Relaxed structures from a DFT study of these cases:
- the reaction EtOH → OEt* + H* (by O-H scission, opening one of the surface's Si-O bonds; EtOH = ethanol) on amorphous SiO2 with 4.1 OH per nm²
- the reaction OH* + EtOH → OEt* + H2O (EtOH = ethanol) on amorphous SiO2 with 4.1 OH per nm²
- ethanol adsorbed on amorphous SiO2 with 4.1 OH per nm²

They can include metastable forms and reference structures, such as a clean host or a free molecule. Learned potentials proposed many of the starting structures, and made any amorphous part.

A slab (C2H18O61Si29), relaxed in r2SCAN+rVV10 with the first 34 atoms held:
110
Lattice="12.0481 0 0 -0.1842 12.0409 0 0 0 30" pbc="T T F"
H 6.495 8.504 6
H 1.397 2.37 6.221
H 5.891 4.253 6.189
H 11.44 11.547 6.236
O 0.269 11.59 6.618
O 0.771 2.226 6.933
O 8.161 3.645 7.092
H 10.634 4.226 7.212
Si 6.606 3.958 7.436
Si 6.571 8.685 7.449
Si 0.771 0.764 7.654
O 7.192 10.182 7.744
H 2.94 4.14 7.884
Si 9.444 3.98 8.027
O 5.941 2.668 8.148
O 7.549 7.546 8.092
O 5.076 8.57 8.086
O 2.237 0.405 8.21
O 6.488 5.182 8.481
O 9.145 0.083 8.704
O 11.695 0.874 8.784
O 9.067 5.368 8.81
O 3.884 10.753 8.875
O 9.703 2.679 8.951
Si 7.654 6.183 8.968
Si 7.948 10.878 9
Si 3.326 0.06 9.346
Si 10.2 1.178 9.301
Si 4.285 9.267 9.312
O 8.806 9.659 9.647
O 2.968 8.441 9.835
O 6.863 11.426 10.101
O 5.329 9.28 10.562
O 2.308 11.819 10.685
Si 3.012 4.29 9.331
O 3.006 5.886 9.463
O 4.471 1.163 9.66
Si 5.365 2.514 9.669
O 4.384 3.746 9.989
O 1.806 3.577 10.149
O 7.319 6.419 10.535
Si 2.85 7.02 10.571
O 6.529 2.617 10.811
O 10.356 1.102 10.902
Si 9.194 9.467 11.214
O 1.406 6.801 11.276
O 10.68 9.991 11.497
O 11.733 3.288 11.559
O 4.136 7.027 11.574
Si 1.302 3.313 11.671
O 8.998 7.956 11.713
Si 7.107 11.491 11.704
O 9.041 3.184 11.774
Si 10.454 2.374 11.909
Si 4.962 8.398 11.91
O 7.973 0.859 12.037
Si 7.611 2.432 12.009
Si 7.654 7.075 11.967
Si 2.005 0.278 12.14
O 8.176 10.358 12.105
O 1.946 1.911 12.216
O 0.327 11.782 12.374
O 6.408 7.994 12.493
O 1.722 4.583 12.62
Si 1.182 6.122 12.738
O 5.863 11.33 12.726
Si 11.429 10.562 12.807
O 3.97 9.255 12.851
O 7.94 6.037 13.163
O 11.717 6.144 13.327
O 2.753 11.615 13.27
O 10.718 1.826 13.4
O 0.236 9.311 13.361
O 7.133 2.75 13.521
O 1.971 7.166 13.717
O 10.359 11.207 13.876
Si 3.364 10.269 13.957
Si 10.292 0.685 14.446
Si 1.168 8.439 14.371
H 7.983 10.343 14.409
Si 5.949 11.275 14.378
H 3.205 2.547 14.48
Si 8.258 6.431 14.725
O 9.708 7.186 14.737
O 8.755 0.946 14.833
Si 11.195 6.573 14.833
Si 7.381 1.854 14.88
O 2.279 9.489 14.885
O 7.13 10.256 14.851
O 4.564 10.684 14.938
O 6.231 0.724 14.958
H 7.01 8.274 15.148
O 0.754 3.339 15.369
O 7.114 7.341 15.383
O 0.142 7.745 15.416
C 3.019 2.428 15.547
H 0.367 2.468 15.56
O 8.41 5.072 15.607
O 11.289 0.931 15.719
H 2.653 1.413 15.722
H 11.776 4.523 15.659
H 2.372 4.467 15.821
O 11.129 5.278 15.794
H 9.341 4.921 15.871
C 2.025 3.455 16.038
H 3.968 2.534 16.077
H 7.582 3.697 16.071
O 7.286 2.768 16.182
H 11.228 0.339 16.471
H 1.877 3.377 17.12

A slab (C2H18O61Si29), relaxed in r2SCAN+rVV10 with the first 34 atoms held:
110
Lattice="12.0481 0 0 -0.1842 12.0409 0 0 0 30" pbc="T T F"
H 6.495 8.504 6
H 1.397 2.37 6.221
H 5.891 4.253 6.189
H 11.44 11.547 6.236
O 0.269 11.59 6.618
O 0.771 2.226 6.933
O 8.161 3.645 7.092
H 10.634 4.226 7.212
Si 6.606 3.958 7.436
Si 6.571 8.685 7.449
Si 0.771 0.764 7.654
O 7.192 10.182 7.744
H 2.94 4.14 7.884
Si 9.444 3.98 8.027
O 5.941 2.668 8.148
O 7.549 7.546 8.092
O 5.076 8.57 8.086
O 2.237 0.405 8.21
O 6.488 5.182 8.481
O 9.145 0.083 8.704
O 11.695 0.874 8.784
O 9.067 5.368 8.81
O 3.884 10.753 8.875
O 9.703 2.679 8.951
Si 7.654 6.183 8.968
Si 7.948 10.878 9
Si 3.326 0.06 9.346
Si 10.2 1.178 9.301
Si 4.285 9.267 9.312
O 8.806 9.659 9.647
O 2.968 8.441 9.835
O 6.863 11.426 10.101
O 5.329 9.28 10.562
O 2.308 11.819 10.685
Si 3.021 4.295 9.328
O 3.015 5.891 9.46
O 4.469 1.165 9.661
Si 5.368 2.514 9.67
O 4.388 3.747 9.989
O 1.811 3.587 10.146
O 7.32 6.417 10.536
Si 2.851 7.02 10.572
O 6.531 2.618 10.809
O 10.355 1.097 10.902
Si 9.196 9.471 11.216
O 1.405 6.781 11.273
O 11.73 3.282 11.542
O 10.681 9.992 11.508
O 4.131 7.03 11.579
Si 1.297 3.31 11.656
O 9.001 7.956 11.71
Si 7.109 11.491 11.705
O 9.043 3.182 11.772
Si 10.453 2.367 11.913
Si 4.962 8.401 11.911
O 7.969 0.861 12.039
Si 7.612 2.434 12.009
Si 7.656 7.08 11.966
Si 2.004 0.274 12.14
O 8.174 10.356 12.101
O 1.941 1.912 12.216
O 0.332 11.774 12.383
O 6.407 7.995 12.489
O 1.701 4.567 12.637
Si 1.179 6.118 12.742
O 5.864 11.329 12.726
O 3.971 9.261 12.849
Si 11.415 10.571 12.827
O 7.942 6.049 13.17
O 2.763 11.626 13.272
O 10.734 1.841 13.405
O 11.722 6.118 13.356
O 0.213 9.311 13.386
O 7.13 2.764 13.517
O 1.967 7.173 13.708
O 10.347 11.229 13.877
Si 3.37 10.276 13.957
Si 1.168 8.445 14.376
Si 5.957 11.285 14.378
Si 10.324 0.703 14.485
H 8.029 10.438 14.542
H 1.396 2.509 14.617
Si 8.25 6.463 14.727
O 9.718 7.182 14.746
O 8.77 0.984 14.829
O 6.239 0.737 14.948
Si 7.392 1.869 14.877
Si 11.202 6.574 14.852
O 2.284 9.493 14.881
O 7.135 10.271 14.863
O 4.571 10.691 14.937
H 7.045 8.343 15.134
H 2.392 3.737 15.411
O 7.123 7.405 15.364
O 0.166 7.725 15.433
H 3.486 1.502 15.577
C 1.807 2.828 15.573
O 8.362 5.112 15.629
O 11.293 0.791 15.766
O 11.093 5.297 15.843
H 11.761 4.587 15.944
H 9.278 4.947 15.918
H 11.598 1.657 16.083
H 7.54 3.72 16.065
C 2.63 1.739 16.211
O 7.273 2.785 16.177
H 2.039 0.832 16.348
O 0.635 3.164 16.375
H 3.026 2.058 17.179
H 0.922 3.262 17.291

A slab (C2H18O61Si29), relaxed in r2SCAN+rVV10 with the first 34 atoms held:
110
Lattice="12.0481 0 0 -0.1842 12.0409 0 0 0 30" pbc="T T F"
H 6.495 8.504 6
H 1.397 2.37 6.221
H 5.891 4.253 6.189
H 11.44 11.547 6.236
O 0.269 11.59 6.618
O 0.771 2.226 6.933
O 8.161 3.645 7.092
H 10.634 4.226 7.212
Si 6.606 3.958 7.436
Si 6.571 8.685 7.449
Si 0.771 0.764 7.654
O 7.192 10.182 7.744
H 2.94 4.14 7.884
Si 9.444 3.98 8.027
O 5.941 2.668 8.148
O 7.549 7.546 8.092
O 5.076 8.57 8.086
O 2.237 0.405 8.21
O 6.488 5.182 8.481
O 9.145 0.083 8.704
O 11.695 0.874 8.784
O 9.067 5.368 8.81
O 3.884 10.753 8.875
O 9.703 2.679 8.951
Si 7.654 6.183 8.968
Si 7.948 10.878 9
Si 3.326 0.06 9.346
Si 10.2 1.178 9.301
Si 4.285 9.267 9.312
O 8.806 9.659 9.647
O 2.968 8.441 9.835
O 6.863 11.426 10.101
O 5.329 9.28 10.562
O 2.308 11.819 10.685
Si 3.021 4.295 9.327
O 3.016 5.891 9.458
O 4.469 1.165 9.661
Si 5.368 2.513 9.67
O 4.388 3.747 9.989
O 1.811 3.587 10.146
O 7.32 6.417 10.536
Si 2.852 7.019 10.57
O 6.529 2.618 10.81
O 10.355 1.097 10.902
Si 9.196 9.471 11.216
O 1.406 6.777 11.271
O 11.728 3.284 11.538
O 10.681 9.992 11.508
O 4.133 7.029 11.578
Si 1.295 3.31 11.656
O 9.001 7.956 11.71
Si 7.109 11.491 11.705
O 9.041 3.184 11.768
Si 10.451 2.369 11.91
Si 4.963 8.401 11.911
O 7.97 0.861 12.038
Si 7.612 2.434 12.009
Si 7.657 7.08 11.966
Si 2.004 0.273 12.14
O 8.175 10.357 12.101
O 1.938 1.912 12.218
O 0.333 11.772 12.382
O 6.407 7.994 12.49
O 1.7 4.565 12.639
Si 1.18 6.117 12.74
O 5.865 11.328 12.727
O 3.971 9.26 12.849
Si 11.414 10.57 12.827
O 7.944 6.05 13.17
O 2.764 11.626 13.271
O 10.731 1.845 13.403
O 11.723 6.12 13.352
O 0.211 9.309 13.387
O 7.134 2.763 13.519
O 1.967 7.173 13.706
O 10.347 11.23 13.877
Si 3.37 10.275 13.957
Si 1.168 8.444 14.376
Si 5.958 11.284 14.379
Si 10.327 0.706 14.483
H 1.591 2.637 14.632
H 8.032 10.447 14.561
Si 8.253 6.461 14.728
O 9.721 7.178 14.75
O 8.772 0.979 14.83
Si 11.205 6.571 14.85
O 6.24 0.736 14.949
Si 7.395 1.866 14.878
O 2.284 9.493 14.881
O 7.134 10.269 14.866
O 4.572 10.69 14.937
H 7.048 8.341 15.133
O 7.126 7.404 15.366
O 0.168 7.722 15.433
H 2.53 3.749 15.638
O 8.363 5.11 15.63
H 3.545 1.476 15.702
C 1.906 2.851 15.651
O 11.298 0.803 15.761
O 11.102 5.288 15.836
H 11.778 4.584 15.924
H 9.28 4.94 15.914
H 11.646 1.668 16.036
H 7.541 3.717 16.066
H 2.007 0.782 16.245
O 7.276 2.781 16.178
C 2.63 1.678 16.262
O 0.666 3.153 16.359
H 2.922 1.887 17.295
H 0.873 3.224 17.298

A slab (C2H18O61Si29), relaxed in r2SCAN+rVV10 with the first 34 atoms held:
110
Lattice="12.0481 0 0 -0.1842 12.0409 0 0 0 30" pbc="T T F"
H 6.495 8.504 6
H 1.397 2.37 6.221
H 5.891 4.253 6.189
H 11.44 11.547 6.236
O 0.269 11.59 6.618
O 0.771 2.226 6.933
O 8.161 3.645 7.092
H 10.634 4.226 7.212
Si 6.606 3.958 7.436
Si 6.571 8.685 7.449
Si 0.771 0.764 7.654
O 7.192 10.182 7.744
H 2.94 4.14 7.884
Si 9.444 3.98 8.027
O 5.941 2.668 8.148
O 7.549 7.546 8.092
O 5.076 8.57 8.086
O 2.237 0.405 8.21
O 6.488 5.182 8.481
O 9.145 0.083 8.704
O 11.695 0.874 8.784
O 9.067 5.368 8.81
O 3.884 10.753 8.875
O 9.703 2.679 8.951
Si 7.654 6.183 8.968
Si 7.948 10.878 9
Si 3.326 0.06 9.346
Si 10.2 1.178 9.301
Si 4.285 9.267 9.312
O 8.806 9.659 9.647
O 2.968 8.441 9.835
O 6.863 11.426 10.101
O 5.329 9.28 10.562
O 2.308 11.819 10.685
Si 3.012 4.288 9.331
O 3.004 5.884 9.462
O 4.471 1.164 9.661
Si 5.366 2.515 9.669
O 4.386 3.747 9.989
O 1.809 3.568 10.149
O 7.321 6.418 10.535
Si 2.847 7.019 10.569
O 6.529 2.617 10.81
O 10.356 1.101 10.901
Si 9.194 9.469 11.215
O 1.399 6.798 11.267
O 10.679 9.995 11.499
O 11.736 3.284 11.56
O 4.132 7.026 11.573
Si 1.306 3.311 11.672
O 8.998 7.957 11.714
Si 7.106 11.492 11.704
O 9.041 3.184 11.773
Si 10.454 2.373 11.907
Si 4.961 8.396 11.909
O 7.974 0.86 12.035
Si 7.611 2.432 12.008
Si 7.656 7.075 11.968
Si 2.008 0.278 12.142
O 8.175 10.358 12.106
O 1.948 1.912 12.228
O 0.33 11.781 12.376
O 6.406 7.99 12.493
O 1.724 4.584 12.614
Si 1.18 6.122 12.732
O 5.863 11.332 12.726
O 3.971 9.257 12.848
Si 11.428 10.564 12.81
O 7.946 6.038 13.164
O 11.721 6.136 13.333
O 2.759 11.618 13.271
O 10.714 1.822 13.397
O 0.228 9.311 13.366
O 7.131 2.75 13.52
O 1.973 7.175 13.698
O 10.361 11.212 13.879
Si 3.365 10.269 13.957
Si 10.279 0.686 14.444
Si 1.171 8.439 14.368
H 7.983 10.35 14.418
Si 5.947 11.276 14.378
Si 8.269 6.427 14.726
O 9.719 7.179 14.743
O 8.74 0.933 14.826
Si 11.207 6.568 14.841
Si 7.374 1.852 14.878
O 2.28 9.49 14.882
O 7.127 10.257 14.851
O 4.565 10.68 14.939
O 6.22 0.727 14.958
H 2.651 2.589 15.032
H 2.749 5.077 15.182
H 7.017 8.268 15.154
O 0.747 3.315 15.395
O 7.126 7.335 15.389
O 0.158 7.736 15.419
H 0.265 2.478 15.486
O 8.423 5.064 15.602
O 11.262 0.96 15.722
H 11.823 4.558 15.722
C 2.109 3.122 15.82
O 11.141 5.282 15.814
H 9.352 4.915 15.873
H 7.597 3.693 16.067
C 2.736 4.467 16.086
O 7.3 2.765 16.182
H 3.768 4.338 16.414
H 11.062 0.562 16.571
H 2.122 2.505 16.724
H 2.192 5.005 16.864

A slab (C2H18O61Si29), relaxed in r2SCAN+rVV10 with the first 34 atoms held:
110
Lattice="12.0481 0 0 -0.1842 12.0409 0 0 0 30" pbc="T T F"
H 6.495 8.504 6
H 1.397 2.37 6.221
H 5.891 4.253 6.189
H 11.44 11.547 6.236
O 0.269 11.59 6.618
O 0.771 2.226 6.933
O 8.161 3.645 7.092
H 10.634 4.226 7.212
Si 6.606 3.958 7.436
Si 6.571 8.685 7.449
Si 0.771 0.764 7.654
O 7.192 10.182 7.744
H 2.94 4.14 7.884
Si 9.444 3.98 8.027
O 5.941 2.668 8.148
O 7.549 7.546 8.092
O 5.076 8.57 8.086
O 2.237 0.405 8.21
O 6.488 5.182 8.481
O 9.145 0.083 8.704
O 11.695 0.874 8.784
O 9.067 5.368 8.81
O 3.884 10.753 8.875
O 9.703 2.679 8.951
Si 7.654 6.183 8.968
Si 7.948 10.878 9
Si 3.326 0.06 9.346
Si 10.2 1.178 9.301
Si 4.285 9.267 9.312
O 8.806 9.659 9.647
O 2.968 8.441 9.835
O 6.863 11.426 10.101
O 5.329 9.28 10.562
O 2.308 11.819 10.685
Si 3.02 4.295 9.327
O 3.012 5.89 9.459
O 4.469 1.165 9.661
Si 5.368 2.514 9.67
O 4.387 3.748 9.989
O 1.81 3.585 10.144
O 7.319 6.416 10.536
Si 2.851 7.02 10.571
O 6.53 2.62 10.809
O 10.353 1.096 10.902
Si 9.196 9.47 11.216
O 1.406 6.779 11.275
O 11.729 3.281 11.539
O 10.682 9.99 11.509
O 4.133 7.028 11.576
Si 1.295 3.307 11.654
O 9 7.956 11.709
Si 7.108 11.491 11.705
O 9.042 3.182 11.771
Si 10.452 2.366 11.912
Si 4.962 8.401 11.91
O 7.968 0.861 12.038
Si 7.611 2.434 12.009
Si 7.655 7.08 11.966
Si 2.005 0.272 12.142
O 8.175 10.357 12.101
O 1.94 1.911 12.217
O 0.333 11.772 12.38
O 6.406 7.995 12.489
O 1.7 4.563 12.637
Si 1.18 6.115 12.742
O 5.864 11.328 12.727
O 3.968 9.259 12.847
Si 11.417 10.568 12.827
O 7.941 6.05 13.17
O 2.763 11.624 13.273
O 10.734 1.841 13.404
O 11.724 6.114 13.358
O 0.216 9.307 13.385
O 7.13 2.764 13.517
O 1.968 7.168 13.71
O 10.351 11.227 13.879
Si 3.371 10.273 13.957
Si 1.17 8.443 14.376
Si 5.958 11.284 14.379
Si 10.326 0.703 14.485
H 1.424 2.73 14.609
H 8.033 10.446 14.552
Si 8.25 6.466 14.727
O 9.719 7.183 14.744
O 8.772 0.98 14.826
O 6.241 0.736 14.949
Si 7.394 1.866 14.876
Si 11.202 6.574 14.853
O 2.288 9.488 14.882
O 7.136 10.27 14.862
O 4.574 10.684 14.936
H 3.719 3.581 15.09
H 7.048 8.349 15.132
H 2.528 4.836 15.446
O 7.124 7.411 15.363
O 0.168 7.723 15.433
C 1.797 2.813 15.628
O 8.358 5.117 15.632
C 2.886 3.849 15.743
O 11.292 0.795 15.767
O 11.089 5.299 15.846
H 2.142 1.824 15.943
H 9.274 4.951 15.921
H 11.765 4.601 15.967
H 11.589 1.664 16.083
H 7.544 3.72 16.06
O 7.279 2.784 16.175
O 0.621 3.165 16.412
H 3.274 3.909 16.762
H 0.887 3.236 17.336

A slab (C2H18O61Si29), relaxed in r2SCAN+rVV10 with the first 34 atoms held:
110
Lattice="12.0481 0 0 -0.1842 12.0409 0 0 0 30" pbc="T T F"
H 6.495 8.504 6
H 1.397 2.37 6.221
H 5.891 4.253 6.189
H 11.44 11.547 6.236
O 0.269 11.59 6.618
O 0.771 2.226 6.933
O 8.161 3.645 7.092
H 10.634 4.226 7.212
Si 6.606 3.958 7.436
Si 6.571 8.685 7.449
Si 0.771 0.764 7.654
O 7.192 10.182 7.744
H 2.94 4.14 7.884
Si 9.444 3.98 8.027
O 5.941 2.668 8.148
O 7.549 7.546 8.092
O 5.076 8.57 8.086
O 2.237 0.405 8.21
O 6.488 5.182 8.481
O 9.145 0.083 8.704
O 11.695 0.874 8.784
O 9.067 5.368 8.81
O 3.884 10.753 8.875
O 9.703 2.679 8.951
Si 7.654 6.183 8.968
Si 7.948 10.878 9.001
Si 3.326 0.06 9.347
Si 10.2 1.178 9.301
Si 4.285 9.267 9.312
O 8.806 9.659 9.647
O 2.968 8.441 9.835
O 6.863 11.426 10.101
O 5.329 9.28 10.562
O 2.308 11.819 10.685
Si 2.985 4.288 9.338
O 2.9 5.877 9.518
O 4.463 1.174 9.66
Si 5.353 2.527 9.667
O 4.376 3.767 9.976
O 1.801 3.529 10.152
O 7.333 6.428 10.538
Si 2.841 7.035 10.614
O 6.512 2.631 10.813
O 10.348 1.075 10.904
Si 9.218 9.472 11.212
O 1.442 6.889 11.416
O 10.71 9.98 11.522
O 11.716 3.273 11.561
O 4.17 7.009 11.559
Si 1.29 3.301 11.676
O 9.01 7.966 11.725
Si 7.113 11.487 11.697
O 9.028 3.166 11.763
Si 10.437 2.356 11.894
Si 4.974 8.393 11.898
Si 7.584 2.447 12.018
Si 7.66 7.093 11.974
O 7.929 0.87 12.072
O 8.214 10.386 12.09
Si 2.035 0.259 12.16
O 1.89 1.887 12.236
O 6.422 8.03 12.485
O 0.421 11.643 12.499
O 1.71 4.577 12.622
O 5.864 11.266 12.692
Si 1.095 6.099 12.798
O 3.941 9.228 12.805
Si 11.392 10.519 12.887
O 11.573 5.925 13.136
O 7.9 6.078 13.192
O 2.903 11.687 13.231
O 10.718 1.815 13.398
O 7.112 2.804 13.526
O -0.019 9.219 13.602
Si 3.411 10.291 13.899
O 10.288 11.242 13.865
O 1.678 7.106 13.95
H 10.534 3.373 14.268
Si 5.977 11.262 14.34
H 8.09 10.521 14.397
Si 10.267 0.692 14.49
O 10.091 4.179 14.57
Si 10.893 5.597 14.593
Si 1.088 8.503 14.552
Si 8.154 6.457 14.778
O 2.256 9.59 14.763
O 7.239 10.35 14.82
O 6.201 0.729 14.865
O 8.741 1.038 14.856
Si 7.334 1.876 14.867
O 9.766 6.723 14.89
O 4.632 10.597 14.904
H 7.243 8.577 15.043
O 7.27 7.655 15.343
H 8.51 4.53 15.627
O 7.798 5.183 15.72
O 11.231 0.756 15.783
O -0.047 5.462 15.758
O 0.418 8.126 15.976
H 10.7 9.204 16.018
H 0.305 6.305 16.087
O 7.22 2.71 16.223
H 6.997 3.654 16.184
H 11.133 1.476 16.409
C 11.552 9.005 16.674
H 0.017 9.949 16.879
H 10.582 7.399 17.716
C 11.106 8.328 17.943
H 10.421 8.98 18.487
H -0.089 8.108 18.585

A slab (H12O60Si29), relaxed in r2SCAN+rVV10 with the first 34 atoms held:
101
Lattice="12.0481 0 0 -0.1842 12.0409 0 0 0 30" pbc="T T F"
H 6.495 8.504 6
H 1.397 2.37 6.221
H 5.891 4.253 6.189
H 11.44 11.547 6.235
O 0.269 11.591 6.618
O 0.771 2.226 6.933
O 8.161 3.645 7.092
H 10.633 4.226 7.212
Si 6.606 3.958 7.436
Si 6.571 8.685 7.449
Si 0.771 0.764 7.654
O 7.192 10.182 7.744
H 2.94 4.14 7.884
Si 9.444 3.98 8.027
O 5.941 2.668 8.148
O 7.549 7.546 8.092
O 5.076 8.57 8.086
O 2.237 0.405 8.21
O 6.488 5.182 8.481
O 9.145 0.083 8.704
O 11.695 0.874 8.784
O 9.067 5.368 8.81
O 3.884 10.753 8.875
O 9.703 2.679 8.951
Si 7.654 6.183 8.968
Si 7.948 10.878 9.001
Si 3.326 0.06 9.346
Si 10.2 1.178 9.301
Si 4.285 9.267 9.312
O 8.806 9.659 9.647
O 2.968 8.441 9.835
O 6.863 11.426 10.101
O 5.329 9.28 10.562
O 2.308 11.819 10.685
Si 3.01 4.297 9.331
O 3.006 5.893 9.46
O 4.472 1.164 9.661
Si 5.361 2.517 9.668
O 4.383 3.75 9.986
O 1.806 3.59 10.156
O 7.315 6.426 10.531
Si 2.848 7.02 10.575
O 6.523 2.622 10.816
O 10.336 1.089 10.903
Si 9.201 9.467 11.212
O 1.41 6.789 11.286
O 10.686 9.995 11.487
O 11.731 3.262 11.55
O 4.14 7.026 11.571
Si 1.3 3.313 11.674
O 8.998 7.959 11.713
Si 7.106 11.483 11.702
O 9.041 3.175 11.772
Si 10.452 2.356 11.916
Si 4.962 8.397 11.91
Si 7.61 2.437 12.005
Si 7.655 7.076 11.965
Si 2.01 0.286 12.14
O 7.942 0.859 12.067
O 8.189 10.365 12.105
O 1.958 1.918 12.218
O 0.328 11.798 12.364
O 6.41 7.998 12.495
O 1.687 4.575 12.643
O 5.86 11.291 12.714
Si 1.171 6.124 12.757
O 3.966 9.252 12.848
Si 11.441 10.568 12.794
O 7.937 6.021 13.143
O 11.71 6.171 13.345
O 0.267 9.324 13.326
O 2.76 11.619 13.267
O 10.706 1.817 13.407
O 7.148 2.764 13.533
O 1.972 7.171 13.723
O 10.378 11.201 13.877
Si 3.36 10.268 13.954
Si 1.171 8.449 14.361
H 7.973 10.264 14.358
Si 5.954 11.226 14.36
Si 10.336 0.675 14.477
Si 8.272 6.377 14.714
O 9.696 7.17 14.725
Si 7.401 1.804 14.828
O 7.137 10.219 14.839
O 6.253 0.685 14.931
O 8.785 0.957 14.865
Si 11.199 6.596 14.862
O 2.276 9.501 14.888
O 4.567 10.667 14.937
H 6.998 8.189 15.18
O 7.112 7.255 15.401
O 0.129 7.796 15.41
O 8.556 5.029 15.55
O 11.28 0.888 15.77
H 7.897 4.352 15.779
O 11.303 5.351 15.876
H 10.461 4.892 16.004
O 7.258 2.811 16.1
H 11.561 0.127 16.278
H 7.253 2.436 16.983

A slab (C2H16O60Si29), relaxed in r2SCAN+rVV10 with the first 34 atoms held:
107
Lattice="12.0481 0 0 -0.1842 12.0409 0 0 0 30" pbc="T T F"
H 6.495 8.504 6
H 1.397 2.37 6.221
H 5.891 4.253 6.189
H 11.44 11.547 6.235
O 0.269 11.591 6.618
O 0.771 2.226 6.933
O 8.161 3.645 7.092
H 10.633 4.226 7.212
Si 6.606 3.958 7.436
Si 6.571 8.685 7.449
Si 0.771 0.764 7.654
O 7.192 10.182 7.744
H 2.94 4.14 7.884
Si 9.444 3.98 8.027
O 5.941 2.668 8.148
O 7.549 7.546 8.092
O 5.076 8.57 8.086
O 2.237 0.405 8.21
O 6.488 5.182 8.481
O 9.145 0.083 8.704
O 11.695 0.874 8.784
O 9.067 5.368 8.81
O 3.884 10.753 8.875
O 9.703 2.679 8.951
Si 7.654 6.183 8.968
Si 7.948 10.878 9.001
Si 3.326 0.06 9.346
Si 10.2 1.178 9.301
Si 4.285 9.267 9.312
O 8.806 9.659 9.647
O 2.968 8.441 9.835
O 6.863 11.426 10.101
O 5.329 9.28 10.562
O 2.308 11.819 10.685
Si 3.01 4.296 9.331
O 3.005 5.891 9.46
O 4.472 1.164 9.662
Si 5.363 2.517 9.668
O 4.383 3.749 9.987
O 1.807 3.587 10.157
O 7.314 6.427 10.53
Si 2.848 7.02 10.575
O 6.527 2.626 10.812
O 10.336 1.086 10.903
Si 9.201 9.469 11.213
O 1.41 6.787 11.286
O 10.687 9.997 11.489
O 11.732 3.256 11.556
O 4.14 7.026 11.571
Si 1.3 3.312 11.675
O 8.998 7.96 11.712
Si 7.105 11.483 11.703
O 9.045 3.171 11.783
Si 10.454 2.349 11.921
Si 4.962 8.398 11.91
Si 7.608 2.439 12.007
Si 7.654 7.079 11.964
Si 2.013 0.284 12.14
O 7.939 0.861 12.065
O 8.191 10.368 12.105
O 1.958 1.916 12.225
O 0.333 11.795 12.37
O 6.41 8 12.494
O 1.689 4.573 12.644
O 5.861 11.293 12.719
Si 1.171 6.122 12.757
O 3.964 9.253 12.847
Si 11.439 10.567 12.797
O 7.935 6.022 13.14
O 11.71 6.166 13.345
O 0.261 9.32 13.332
O 2.76 11.621 13.273
O 10.716 1.8 13.408
O 7.134 2.771 13.529
O 1.972 7.171 13.722
O 10.389 11.208 13.883
Si 3.36 10.266 13.955
Si 1.167 8.446 14.365
H 7.99 10.312 14.43
Si 5.951 11.24 14.367
Si 10.313 0.673 14.49
Si 8.266 6.382 14.711
O 9.694 7.169 14.724
Si 7.39 1.821 14.831
O 6.238 0.702 14.93
O 8.765 0.951 14.855
Si 11.195 6.589 14.861
O 2.273 9.501 14.888
O 7.13 10.235 14.859
O 4.565 10.67 14.938
H 7.011 8.208 15.176
O 7.109 7.27 15.389
O 0.131 7.782 15.413
O 8.539 5.036 15.551
H 7.896 4.325 15.742
H -0.001 0.613 15.93
O 11.124 0.862 15.873
O 11.286 5.335 15.868
H 10.433 4.893 15.995
O 7.29 2.809 16.111
H 9.646 2.457 17.41
H 7.456 1.23 17.458
C 7.495 2.323 17.463
H 6.65 2.688 18.046
C 8.811 2.82 18.01
H 8.834 3.91 18.034
H 8.941 2.454 19.03
